Relaxed structures from a DFT study of CH4 adsorbed on Ru(0001)

They can include metastable forms and reference structures, such as a clean host or a free molecule. Learned potentials proposed many of the starting structures, and made any amorphous part.

A slab (CH4Ru64), relaxed in rev-vdW-DF2 with the first 32 atoms held:
69
Lattice="10.8425 0 0 -5.4212 9.3898 0 0 0 25" pbc="T T F"
Ru 0 1.565 6
Ru 2.711 1.565 6
Ru 5.421 1.565 6
Ru 8.132 1.565 6
Ru -1.355 3.912 6
Ru 1.355 3.912 6
Ru 4.066 3.912 6
Ru 6.777 3.912 6
Ru -2.711 6.26 6
Ru 0 6.26 6
Ru 2.711 6.26 6
Ru 5.421 6.26 6
Ru -4.066 8.607 6
Ru -1.355 8.607 6
Ru 1.355 8.607 6
Ru 4.066 8.607 6
Ru 1.355 0.783 8.138
Ru 4.066 0.783 8.138
Ru 6.777 0.783 8.138
Ru 9.487 0.783 8.138
Ru 0 3.13 8.138
Ru 2.711 3.13 8.138
Ru 5.421 3.13 8.138
Ru 8.132 3.13 8.138
Ru -1.355 5.477 8.138
Ru 1.355 5.477 8.138
Ru 4.066 5.477 8.138
Ru 6.777 5.477 8.138
Ru -2.711 7.825 8.138
Ru 0 7.825 8.138
Ru 2.711 7.825 8.138
Ru 5.421 7.825 8.138
Ru 0.007 1.562 10.27
Ru 2.718 1.561 10.269
Ru 5.428 1.561 10.269
Ru 8.139 1.561 10.269
Ru -1.349 3.908 10.268
Ru 1.363 3.908 10.268
Ru 4.073 3.908 10.269
Ru 6.784 3.908 10.269
Ru -2.703 6.256 10.27
Ru 0.007 6.256 10.268
Ru 2.717 6.256 10.27
Ru 5.428 6.256 10.269
Ru -4.059 8.603 10.269
Ru -1.348 8.603 10.269
Ru 1.362 8.603 10.269
Ru 4.073 8.603 10.269
Ru 1.359 0.781 12.333
Ru 4.068 0.781 12.333
Ru 6.78 0.781 12.333
Ru 9.49 0.781 12.333
Ru 0.003 3.124 12.333
Ru 2.714 3.128 12.332
Ru 5.424 3.129 12.333
Ru 8.133 3.128 12.332
Ru -1.356 5.478 12.332
Ru 1.361 5.478 12.332
Ru 4.069 5.475 12.333
Ru 6.779 5.475 12.333
Ru -2.707 7.823 12.333
Ru 0.003 7.824 12.333
Ru 2.713 7.824 12.333
Ru 5.424 7.823 12.333
H -0.032 3.549 15.553
H -0.865 5.134 15.591
H 0.925 5.063 15.57
C 0.014 4.575 15.94
H 0.026 4.554 17.036

A slab (CH4Ru64), relaxed in rev-vdW-DF2 with the first 32 atoms held:
69
Lattice="10.8425 0 0 -5.4212 9.3898 0 0 0 25" pbc="T T F"
Ru 0 1.565 6
Ru 2.711 1.565 6
Ru 5.421 1.565 6
Ru 8.132 1.565 6
Ru -1.355 3.912 6
Ru 1.355 3.912 6
Ru 4.066 3.912 6
Ru 6.777 3.912 6
Ru -2.711 6.26 6
Ru 0 6.26 6
Ru 2.711 6.26 6
Ru 5.421 6.26 6
Ru -4.066 8.607 6
Ru -1.355 8.607 6
Ru 1.355 8.607 6
Ru 4.066 8.607 6
Ru 1.355 0.783 8.138
Ru 4.066 0.783 8.138
Ru 6.777 0.783 8.138
Ru 9.487 0.783 8.138
Ru 0 3.13 8.138
Ru 2.711 3.13 8.138
Ru 5.421 3.13 8.138
Ru 8.132 3.13 8.138
Ru -1.355 5.477 8.138
Ru 1.355 5.477 8.138
Ru 4.066 5.477 8.138
Ru 6.777 5.477 8.138
Ru -2.711 7.825 8.138
Ru 0 7.825 8.138
Ru 2.711 7.825 8.138
Ru 5.421 7.825 8.138
Ru 0.007 1.561 10.268
Ru 2.717 1.561 10.27
Ru 5.428 1.561 10.268
Ru 8.139 1.56 10.27
Ru -1.348 3.909 10.269
Ru 1.362 3.909 10.269
Ru 4.073 3.909 10.269
Ru 6.783 3.909 10.269
Ru -2.704 6.256 10.268
Ru 0.007 6.256 10.269
Ru 2.718 6.256 10.268
Ru 5.428 6.256 10.271
Ru -4.059 8.603 10.27
Ru -1.349 8.603 10.269
Ru 1.363 8.603 10.269
Ru 4.073 8.603 10.27
Ru 1.361 0.785 12.331
Ru 4.068 0.78 12.333
Ru 6.78 0.78 12.332
Ru 9.488 0.785 12.331
Ru 0.003 3.127 12.333
Ru 2.713 3.129 12.332
Ru 5.424 3.129 12.333
Ru 8.135 3.129 12.332
Ru -1.354 5.476 12.333
Ru 1.359 5.476 12.333
Ru 4.067 5.473 12.332
Ru 6.782 5.473 12.332
Ru -2.703 7.823 12.331
Ru 0.003 7.823 12.333
Ru 2.709 7.822 12.332
Ru 5.424 7.822 12.34
H 5.412 7.537 15.06
H -4.374 8.822 15.73
H 4.685 9.012 15.776
C 5.514 8.297 15.852
H 5.485 7.794 16.826

A slab (CH4Ru64), relaxed in rev-vdW-DF2 with the first 32 atoms held:
69
Lattice="10.8425 0 0 -5.4212 9.3898 0 0 0 25" pbc="T T F"
Ru 0 1.565 6
Ru 2.711 1.565 6
Ru 5.421 1.565 6
Ru 8.132 1.565 6
Ru -1.355 3.912 6
Ru 1.355 3.912 6
Ru 4.066 3.912 6
Ru 6.777 3.912 6
Ru -2.711 6.26 6
Ru 0 6.26 6
Ru 2.711 6.26 6
Ru 5.421 6.26 6
Ru -4.066 8.607 6
Ru -1.355 8.607 6
Ru 1.355 8.607 6
Ru 4.066 8.607 6
Ru 1.355 0.783 8.138
Ru 4.066 0.783 8.138
Ru 6.777 0.783 8.138
Ru 9.487 0.783 8.138
Ru 0 3.13 8.138
Ru 2.711 3.13 8.138
Ru 5.421 3.13 8.138
Ru 8.132 3.13 8.138
Ru -1.355 5.477 8.138
Ru 1.355 5.477 8.138
Ru 4.066 5.477 8.138
Ru 6.777 5.477 8.138
Ru -2.711 7.825 8.138
Ru 0 7.825 8.138
Ru 2.711 7.825 8.138
Ru 5.421 7.825 8.138
Ru 0.007 1.561 10.268
Ru 2.717 1.561 10.27
Ru 5.428 1.561 10.268
Ru 8.139 1.56 10.269
Ru -1.348 3.909 10.269
Ru 1.362 3.909 10.269
Ru 4.073 3.909 10.269
Ru 6.783 3.909 10.269
Ru -2.704 6.256 10.268
Ru 0.007 6.256 10.269
Ru 2.718 6.256 10.268
Ru 5.428 6.256 10.271
Ru -4.059 8.603 10.269
Ru -1.349 8.603 10.269
Ru 1.363 8.603 10.269
Ru 4.073 8.603 10.271
Ru 1.36 0.785 12.332
Ru 4.068 0.78 12.333
Ru 6.78 0.78 12.333
Ru 9.488 0.785 12.331
Ru 0.003 3.127 12.333
Ru 2.713 3.129 12.332
Ru 5.424 3.129 12.333
Ru 8.135 3.129 12.333
Ru -1.354 5.476 12.333
Ru 1.359 5.476 12.333
Ru 4.066 5.473 12.332
Ru 6.782 5.472 12.331
Ru -2.703 7.823 12.331
Ru 0.003 7.823 12.333
Ru 2.71 7.822 12.332
Ru 5.423 7.823 12.339
H 5.179 7.708 15.078
H -4.011 7.532 15.753
H -4.813 9.136 15.752
C 5.874 8.056 15.86
H 5.437 7.838 16.842

A slab (CH4Ru64), relaxed in rev-vdW-DF2 with the first 32 atoms held:
69
Lattice="10.8425 0 0 -5.4212 9.3898 0 0 0 25" pbc="T T F"
Ru 0 1.565 6
Ru 2.711 1.565 6
Ru 5.421 1.565 6
Ru 8.132 1.565 6
Ru -1.355 3.912 6
Ru 1.355 3.912 6
Ru 4.066 3.912 6
Ru 6.777 3.912 6
Ru -2.711 6.26 6
Ru 0 6.26 6
Ru 2.711 6.26 6
Ru 5.421 6.26 6
Ru -4.066 8.607 6
Ru -1.355 8.607 6
Ru 1.355 8.607 6
Ru 4.066 8.607 6
Ru 1.355 0.783 8.138
Ru 4.066 0.783 8.138
Ru 6.777 0.783 8.138
Ru 9.487 0.783 8.138
Ru 0 3.13 8.138
Ru 2.711 3.13 8.138
Ru 5.421 3.13 8.138
Ru 8.132 3.13 8.138
Ru -1.355 5.477 8.138
Ru 1.355 5.477 8.138
Ru 4.066 5.477 8.138
Ru 6.777 5.477 8.138
Ru -2.711 7.825 8.138
Ru 0 7.825 8.138
Ru 2.711 7.825 8.138
Ru 5.421 7.825 8.138
Ru 0.007 1.561 10.269
Ru 2.718 1.561 10.269
Ru 5.428 1.562 10.269
Ru 8.139 1.561 10.269
Ru -1.348 3.908 10.269
Ru 1.363 3.908 10.268
Ru 4.073 3.908 10.27
Ru 6.783 3.908 10.268
Ru -2.705 6.256 10.269
Ru 0.007 6.256 10.269
Ru 2.718 6.256 10.271
Ru 5.428 6.256 10.27
Ru -4.059 8.603 10.269
Ru -1.348 8.603 10.268
Ru 1.363 8.603 10.269
Ru 4.073 8.603 10.268
Ru 1.358 0.781 12.333
Ru 4.069 0.782 12.333
Ru 6.78 0.781 12.333
Ru 9.49 0.779 12.333
Ru 0.004 3.129 12.333
Ru 2.711 3.125 12.332
Ru 5.426 3.124 12.331
Ru 8.134 3.129 12.333
Ru -1.353 5.475 12.333
Ru 1.355 5.475 12.332
Ru 4.067 5.476 12.339
Ru 6.784 5.476 12.331
Ru -2.709 7.823 12.333
Ru 0.003 7.823 12.333
Ru 2.712 7.826 12.332
Ru 5.425 7.827 12.332
H 3.811 5.543 15.109
H 4.633 4.078 15.736
H 5.475 5.662 15.767
C 4.506 5.159 15.873
H 4.086 5.363 16.866

A slab (CH4Ru64), relaxed in rev-vdW-DF2 with the first 32 atoms held:
69
Lattice="10.8425 0 0 -5.4212 9.3898 0 0 0 25" pbc="T T F"
Ru 0 1.565 6
Ru 2.711 1.565 6
Ru 5.421 1.565 6
Ru 8.132 1.565 6
Ru -1.355 3.912 6
Ru 1.355 3.912 6
Ru 4.066 3.912 6
Ru 6.777 3.912 6
Ru -2.711 6.26 6
Ru 0 6.26 6
Ru 2.711 6.26 6
Ru 5.421 6.26 6
Ru -4.066 8.607 6
Ru -1.355 8.607 6
Ru 1.355 8.607 6
Ru 4.066 8.607 6
Ru 1.355 0.783 8.138
Ru 4.066 0.783 8.138
Ru 6.777 0.783 8.138
Ru 9.487 0.783 8.138
Ru 0 3.13 8.138
Ru 2.711 3.13 8.138
Ru 5.421 3.13 8.138
Ru 8.132 3.13 8.138
Ru -1.355 5.477 8.138
Ru 1.355 5.477 8.138
Ru 4.066 5.477 8.138
Ru 6.777 5.477 8.138
Ru -2.711 7.825 8.138
Ru 0 7.825 8.138
Ru 2.711 7.825 8.138
Ru 5.421 7.825 8.138
Ru 0.007 1.561 10.269
Ru 2.718 1.561 10.27
Ru 5.428 1.562 10.269
Ru 8.139 1.561 10.269
Ru -1.348 3.908 10.269
Ru 1.363 3.909 10.268
Ru 4.073 3.908 10.27
Ru 6.783 3.908 10.268
Ru -2.704 6.256 10.269
Ru 0.008 6.256 10.27
Ru 2.717 6.256 10.27
Ru 5.428 6.256 10.271
Ru -4.059 8.603 10.269
Ru -1.348 8.603 10.268
Ru 1.363 8.603 10.269
Ru 4.073 8.603 10.268
Ru 1.358 0.781 12.332
Ru 4.069 0.782 12.333
Ru 6.779 0.781 12.333
Ru 9.49 0.78 12.333
Ru 0.004 3.129 12.333
Ru 2.711 3.124 12.331
Ru 5.426 3.125 12.332
Ru 8.134 3.129 12.333
Ru -1.353 5.475 12.333
Ru 1.354 5.476 12.331
Ru 4.07 5.476 12.339
Ru 6.783 5.475 12.332
Ru -2.708 7.823 12.333
Ru 0.004 7.823 12.333
Ru 2.712 7.827 12.332
Ru 5.426 7.826 12.332
H 4.312 5.59 15.12
H 2.649 5.84 15.741
H 3.377 4.201 15.76
C 3.578 5.273 15.877
H 3.991 5.468 16.875
